Relaxed structures: F-43m BAs(111)B on I41/amd ZrSiO4(100)

8 cells of BAs(111)B on 2 of ZrSiO4(100), with [10-1] along [010]; the film is strained by +2.3% and −2.3% in the plane and +0.1% along its normal. The learned potential PET-MAD placed the film on the substrate, for up to three pairs of terminations. DFT then relaxed up to 6 Å on each side of the interface, with the rest of the substrate held and the rest of the film rigid, and the same atoms of each slab alone.

The strained slab of F-43m BAs(111)B alone (64 As and 64 B atoms), relaxed in r2SCAN+rVV10:
128
Lattice="0 6.6055 0 -11.9793 0 0 0 0 33.6" pbc="T T F"
B -4.709 0.003 6.639
B -10.698 3.307 6.641
As -0.695 0.004 7.111
As -6.683 3.306 7.11
As -6.638 0.004 7.379
As -3.709 1.641 7.369
As -9.698 1.669 7.37
As -0.647 3.307 7.38
As -9.697 4.945 7.37
As -3.708 4.971 7.369
B -10.797 0.004 8.011
B -1.65 1.575 8.007
B -7.639 1.736 8.007
B -4.807 3.306 8.011
B -7.639 4.876 8.007
B -1.65 5.039 8.007
B -4.684 0.003 8.36
B -10.673 3.307 8.361
As -10.705 0.004 10.115
As -7.705 1.655 10.115
As -1.715 1.655 10.114
As -4.715 3.307 10.115
As -7.705 4.958 10.115
As -1.715 4.958 10.114
As -4.705 0.004 10.306
As -10.695 3.307 10.307
B -8.722 0.004 10.822
B -2.732 3.307 10.822
B -2.704 0.004 10.857
B -11.728 1.634 10.856
B -5.738 1.677 10.856
B -8.693 3.307 10.857
B -5.738 4.936 10.856
B -11.728 4.98 10.856
As -8.727 0.004 12.918
As -2.737 0.004 12.918
As -11.722 1.656 12.918
As -5.732 1.656 12.918
As -8.727 3.307 12.918
As -2.737 3.307 12.918
As -11.722 4.958 12.918
As -5.732 4.958 12.918
B -6.745 0.005 13.611
B -0.755 0.005 13.611
B -9.74 1.656 13.611
B -3.75 1.656 13.611
B -6.745 3.308 13.611
B -0.755 3.308 13.611
B -9.74 4.959 13.611
B -3.75 4.959 13.611
As -6.73 0.004 15.682
As -0.741 0.004 15.682
As -9.725 1.656 15.682
As -3.736 1.656 15.682
As -6.73 3.307 15.682
As -0.741 3.307 15.682
As -9.725 4.958 15.682
As -3.736 4.958 15.682
B -10.738 0.005 16.375
B -4.749 0.005 16.375
B -7.743 1.656 16.375
B -1.754 1.656 16.375
B -10.738 3.308 16.375
B -4.749 3.308 16.375
B -7.743 4.959 16.375
B -1.754 4.959 16.375
As -10.723 0.004 18.446
As -4.734 0.004 18.446
As -7.729 1.656 18.446
As -1.739 1.656 18.446
As -10.723 3.307 18.446
As -4.734 3.307 18.446
As -7.729 4.958 18.446
As -1.739 4.958 18.446
B -8.742 0.005 19.139
B -2.752 0.005 19.139
B -11.737 1.656 19.139
B -5.747 1.656 19.139
B -8.742 3.308 19.139
B -2.752 3.308 19.139
B -11.737 4.959 19.139
B -5.747 4.959 19.139
As -8.727 0.004 21.21
As -2.737 0.004 21.21
As -11.722 1.656 21.21
As -5.732 1.656 21.21
As -8.727 3.307 21.21
As -2.737 3.307 21.21
As -11.722 4.958 21.21
As -5.732 4.958 21.21
B -6.745 0.005 21.902
B -0.755 0.005 21.902
B -9.74 1.656 21.902
B -3.75 1.656 21.902
B -6.745 3.308 21.902
B -0.755 3.308 21.902
B -9.74 4.959 21.902
B -3.75 4.959 21.902
As -6.748 0.016 23.961
As -0.759 0.001 23.961
As -9.749 1.66 23.972
As -3.753 1.66 23.954
As -6.748 3.304 23.961
As -0.758 3.318 23.961
As -9.743 4.962 23.954
As -3.759 4.962 23.972
B -1.773 1.66 24.607
B -7.763 4.963 24.607
B -4.776 0.018 24.663
B -7.766 1.658 24.666
B -10.765 3.321 24.663
B -4.775 3.3 24.663
B -1.777 4.961 24.666
B -10.765 6.603 24.663
As -4.821 0.144 26.803
As -7.661 1.66 26.834
As -1.781 1.663 26.754
As -4.824 3.173 26.802
As -10.811 3.447 26.803
As -7.77 4.966 26.754
As -1.671 4.963 26.834
As -10.814 6.476 26.802
B -8.829 0.074 26.951
B -11.709 1.659 26.969
B -8.826 3.247 26.951
B -2.84 3.377 26.951
B -5.72 4.962 26.969
B -2.837 6.55 26.951

The interface (64 As, 64 B, 96 O, 24 Si and 24 Zr atoms), relaxed in r2SCAN+rVV10:
272
Lattice="0 6.6055 0 -11.9793 0 0 0 0 56" pbc="T T F"
O -7.23 3.301 6.855
O -1.24 3.301 6.855
O -6.248 6.604 6.853
O -0.259 6.604 6.853
O -8.592 1.187 7.899
O -2.603 1.187 7.899
O -10.872 2.111 7.897
O -4.883 2.111 7.897
Si -6.021 3.301 7.912
Si -0.032 3.301 7.912
O -10.873 4.492 7.896
O -4.884 4.492 7.896
O -8.594 5.413 7.896
O -2.605 5.413 7.896
Si -7.455 6.603 7.912
Si -1.465 6.603 7.912
Zr -8.914 3.301 8.074
Zr -2.924 3.301 8.074
Zr -10.554 6.603 8.073
Zr -4.564 6.603 8.073
O -6.999 3.302 9.261
O -1.009 3.302 9.261
O -6.476 6.604 9.26
O -0.487 6.604 9.26
O -9.387 3.302 10.11
O -3.398 3.302 10.11
O -10.081 6.604 10.111
O -4.091 6.604 10.111
Zr -6.009 0 11.324
Zr -0.019 0 11.324
O -7.924 1.22 11.331
O -1.935 1.22 11.331
O -11.543 2.082 11.331
O -5.554 2.082 11.331
Si -10.474 3.302 11.327
Zr -7.467 3.303 11.324
Si -4.484 3.302 11.327
Zr -1.478 3.303 11.324
O -11.543 4.522 11.332
O -5.553 4.522 11.332
O -7.923 5.385 11.332
O -1.933 5.385 11.332
Si -8.993 6.604 11.327
Si -3.003 6.604 11.327
O -10.058 0 12.546
O -4.068 0 12.546
O -9.409 3.303 12.546
O -3.419 3.303 12.546
O -6.414 0 13.412
O -0.424 0 13.412
O -7.063 3.303 13.412
O -1.073 3.303 13.412
Zr -10.482 0 14.63
Si -7.487 0 14.63
Zr -4.492 0 14.63
Si -1.497 0 14.63
O -8.56 1.218 14.63
O -2.571 1.218 14.63
O -10.906 2.085 14.63
O -4.917 2.085 14.63
Zr -8.985 3.303 14.63
Si -5.99 3.303 14.63
Zr -2.995 3.303 14.63
Si 0 3.303 14.63
O -10.906 4.521 14.63
O -4.917 4.521 14.63
O -8.56 5.387 14.63
O -2.571 5.387 14.63
O -6.414 0 15.848
O -0.424 0 15.848
O -7.063 3.303 15.848
O -1.073 3.303 15.848
O -10.058 0 16.715
O -4.068 0 16.715
O -9.409 3.303 16.715
O -3.419 3.303 16.715
Si -8.985 0 17.933
Zr -5.99 0 17.933
Si -2.995 0 17.933
Zr 0 0 17.933
O -7.911 1.218 17.933
O -1.922 1.218 17.933
O -11.555 2.085 17.933
O -5.565 2.085 17.933
Si -10.482 3.303 17.933
Zr -7.487 3.303 17.933
Si -4.492 3.303 17.933
Zr -1.497 3.303 17.933
O -11.555 4.521 17.933
O -5.565 4.521 17.933
O -7.911 5.387 17.933
O -1.922 5.387 17.933
O -10.058 0 19.151
O -4.068 0 19.151
O -9.409 3.303 19.151
O -3.419 3.303 19.151
O -6.414 0 20.018
O -0.424 0 20.018
O -7.063 3.303 20.018
O -1.073 3.303 20.018
Zr -10.482 0.003 21.23
Si -7.489 0.003 21.229
Zr -4.483 0.002 21.239
Si -1.49 0.006 21.244
O -8.551 1.228 21.22
O -2.573 1.216 21.245
O -4.926 2.079 21.228
Zr -8.993 3.305 21.239
Si -5.985 3.306 21.226
Zr -2.995 3.306 21.237
Si -0.006 3.308 21.242
O -10.903 4.518 21.242
O -4.922 4.529 21.219
O -8.549 5.382 21.226
O -10.904 2.095 21.251
O -2.571 5.398 21.253
O -0.403 0.012 22.448
O -1.091 3.313 22.448
O -7.055 3.307 22.454
O -6.416 6.604 22.456
O -3.467 3.306 23.273
O -10.008 6.603 23.258
O -9.39 3.292 23.381
O -4.09 6.594 23.377
O -7.893 1.197 24.49
O -1.964 1.202 24.515
O -11.623 2.078 24.547
Zr -7.462 3.288 24.507
Zr -1.558 3.278 24.532
O -11.511 4.502 24.523
O -5.578 4.5 24.524
O -1.852 5.381 24.527
Si -2.965 6.55 24.55
Zr -11.905 6.579 24.531
Si -9.007 6.594 24.55
Zr -6.011 6.591 24.516
O -5.552 2.07 24.59
Si -10.507 3.246 24.565
Si -4.459 3.296 24.575
O -7.912 5.371 24.583
O -10.129 0.008 25.682
O -3.326 3.318 25.702
O -9.449 3.037 25.818
O -4.023 6.353 25.811
As -0.771 0.403 27.303
As -6.813 0.529 27.31
As -6.834 3.716 27.31
As -0.896 3.82 27.308
As -9.719 2.3 27.578
As -3.776 5.622 27.558
B -7.754 2.151 28.229
B -1.764 5.465 28.199
B -11.265 1.199 28.392
B -0.954 2.132 28.39
B -11.278 3.193 28.431
B -5.285 4.491 28.355
B -6.941 5.439 28.403
B -5.304 6.476 28.491
As -10.824 0.553 30.327
As -1.764 2.141 30.307
As -7.824 2.15 30.296
As -4.841 3.842 30.309
As -7.757 5.448 30.315
As -1.847 5.461 30.278
As -4.877 0.479 30.384
As -10.868 3.795 30.353
B -8.823 0.496 30.977
B -2.85 0.507 30.976
B -5.855 2.17 30.992
B -8.843 3.809 30.969
B -2.835 3.796 30.963
B -11.847 5.48 30.982
B -11.826 2.159 31.128
B -5.839 5.444 31.132
As -8.844 0.509 33.092
As -2.854 0.509 33.092
As -11.839 2.161 33.092
As -5.849 2.161 33.092
As -8.844 3.812 33.092
As -2.854 3.812 33.092
As -11.839 5.464 33.092
As -5.849 5.464 33.092
B -6.862 0.51 33.785
B -0.873 0.51 33.785
B -9.857 2.161 33.785
B -3.868 2.161 33.785
B -6.862 3.813 33.785
B -0.873 3.813 33.785
B -9.857 5.464 33.785
B -3.868 5.464 33.785
As -6.848 0.509 35.856
As -0.858 0.509 35.856
As -9.842 2.161 35.856
As -3.853 2.161 35.856
As -6.848 3.812 35.856
As -0.858 3.812 35.856
As -9.842 5.464 35.856
As -3.853 5.464 35.856
B -10.855 0.51 36.548
B -4.866 0.51 36.548
B -7.861 2.161 36.548
B -1.871 2.161 36.548
B -10.855 3.813 36.548
B -4.866 3.813 36.548
B -7.861 5.464 36.548
B -1.871 5.464 36.548
As -10.841 0.509 38.62
As -4.851 0.509 38.62
As -7.846 2.161 38.62
As -1.856 2.161 38.62
As -10.841 3.812 38.62
As -4.851 3.812 38.62
As -7.846 5.464 38.62
As -1.856 5.464 38.62
B -8.859 0.51 39.312
B -2.869 0.51 39.312
B -11.854 2.161 39.312
B -5.864 2.161 39.312
B -8.859 3.813 39.312
B -2.869 3.813 39.312
B -11.854 5.464 39.312
B -5.864 5.464 39.312
As -8.844 0.509 41.383
As -2.854 0.509 41.383
As -11.839 2.161 41.383
As -5.849 2.161 41.383
As -8.844 3.812 41.383
As -2.854 3.812 41.383
As -11.839 5.464 41.383
As -5.849 5.464 41.383
B -6.862 0.51 42.076
B -0.873 0.51 42.076
B -9.857 2.161 42.076
B -3.868 2.161 42.076
B -6.862 3.813 42.076
B -0.873 3.813 42.076
B -9.857 5.464 42.076
B -3.868 5.464 42.076
As -0.916 0.513 44.134
As -3.858 2.137 44.131
As -9.848 2.193 44.132
As -6.905 3.815 44.134
As -9.848 5.44 44.131
As -3.858 5.496 44.132
As -6.865 0.512 44.188
As -0.875 3.815 44.188
B -10.887 0.512 44.56
B -4.897 3.815 44.56
B -4.902 0.514 44.903
B -7.878 2.149 44.901
B -1.89 2.178 44.901
B -10.891 3.817 44.903
B -7.879 5.481 44.901
B -1.888 5.452 44.901
As -10.895 0.516 46.515
As -4.906 3.819 46.515
As -4.907 0.518 47.114
As -7.887 2.141 47.117
As -1.896 2.192 47.116
As -10.896 3.821 47.114
As -1.897 5.444 47.117
As -7.886 5.495 47.116
B -2.917 0.515 47.312
B -8.906 3.818 47.312
B -9.165 0.514 47.611
B -11.772 1.974 47.621
B -5.784 2.36 47.624
B -3.176 3.817 47.611
B -5.782 5.277 47.621
B -11.773 5.663 47.624
As -10.904 0.515 49.151
As -4.915 3.818 49.151

The strained slab of F-43m BAs(111)B alone (64 As and 64 B atoms), relaxed in r2SCAN+rVV10:
128
Lattice="0 6.6055 0 -11.9793 0 0 0 0 35.84" pbc="T T F"
As -0.85 0.501 6.881
As -6.843 0.566 6.883
As -9.806 2.185 6.896
As -6.843 3.803 6.884
As -0.85 3.869 6.881
As -3.817 5.488 6.903
B -7.864 2.184 7.897
B -1.87 5.488 7.895
B -11.286 1.297 8.164
B -0.844 2.185 8.194
B -11.286 3.072 8.165
B -5.299 4.6 8.167
B -6.836 5.488 8.195
B -5.299 6.375 8.167
As -7.828 2.185 9.964
As -1.839 5.488 9.963
As -4.85 0.496 10.053
As -10.841 0.571 10.051
As -1.751 2.185 10.058
As -10.841 3.799 10.051
As -4.851 3.874 10.053
As -7.743 5.488 10.06
B -8.827 0.536 10.69
B -2.835 0.532 10.69
B -5.857 2.185 10.692
B -8.827 3.834 10.69
B -2.835 3.838 10.69
B -11.847 5.488 10.692
B -11.812 2.185 10.864
B -5.824 5.488 10.864
As -8.837 0.533 12.812
As -2.848 0.533 12.812
As -11.832 2.185 12.812
As -5.843 2.185 12.812
As -8.837 3.836 12.812
As -2.848 3.836 12.812
As -11.832 5.488 12.812
As -5.843 5.488 12.812
B -6.856 0.534 13.505
B -0.866 0.534 13.505
B -9.85 2.185 13.505
B -3.861 2.185 13.505
B -6.856 3.837 13.505
B -0.866 3.837 13.505
B -9.85 5.488 13.505
B -3.861 5.488 13.505
As -6.841 0.533 15.576
As -0.851 0.533 15.576
As -9.836 2.185 15.576
As -3.846 2.185 15.576
As -6.841 3.836 15.576
As -0.851 3.836 15.576
As -9.836 5.488 15.576
As -3.846 5.488 15.576
B -10.849 0.534 16.269
B -4.859 0.534 16.269
B -7.854 2.185 16.269
B -1.864 2.185 16.269
B -10.849 3.837 16.269
B -4.859 3.837 16.269
B -7.854 5.488 16.269
B -1.864 5.488 16.269
As -10.834 0.533 18.34
As -4.844 0.533 18.34
As -7.839 2.185 18.34
As -1.85 2.185 18.34
As -10.834 3.836 18.34
As -4.844 3.836 18.34
As -7.839 5.488 18.34
As -1.85 5.488 18.34
B -8.852 0.534 19.033
B -2.862 0.534 19.033
B -11.847 2.185 19.033
B -5.857 2.185 19.033
B -8.852 3.837 19.033
B -2.862 3.837 19.033
B -11.847 5.488 19.033
B -5.857 5.488 19.033
As -8.837 0.533 21.104
As -2.848 0.533 21.104
As -11.832 2.185 21.104
As -5.843 2.185 21.104
As -8.837 3.836 21.104
As -2.848 3.836 21.104
As -11.832 5.488 21.104
As -5.843 5.488 21.104
B -6.856 0.534 21.797
B -0.866 0.534 21.797
B -9.85 2.185 21.797
B -3.861 2.185 21.797
B -6.856 3.837 21.797
B -0.866 3.837 21.797
B -9.85 5.488 21.797
B -3.861 5.488 21.797
As -6.858 0.536 23.908
As -0.909 0.537 23.855
As -9.841 2.217 23.853
As -3.852 2.161 23.852
As -6.899 3.839 23.855
As -0.869 3.839 23.908
As -9.841 5.464 23.852
As -3.851 5.52 23.853
B -10.88 0.536 24.281
B -4.891 3.839 24.281
B -4.895 0.538 24.623
B -7.871 2.173 24.622
B -1.883 2.202 24.622
B -10.884 3.841 24.623
B -7.873 5.505 24.622
B -1.882 5.476 24.622
As -10.889 0.54 26.235
As -4.899 3.843 26.235
As -4.9 0.542 26.835
As -7.88 2.165 26.838
As -1.889 2.216 26.837
As -10.89 3.845 26.835
As -7.879 5.519 26.837
As -1.891 5.468 26.838
B -2.91 0.539 27.032
B -8.9 3.842 27.032
B -9.159 0.538 27.331
B -11.765 1.998 27.342
B -5.777 2.384 27.345
B -3.169 3.841 27.331
B -5.776 5.301 27.342
B -11.767 5.687 27.345
As -10.898 0.539 28.872
As -4.908 3.842 28.872
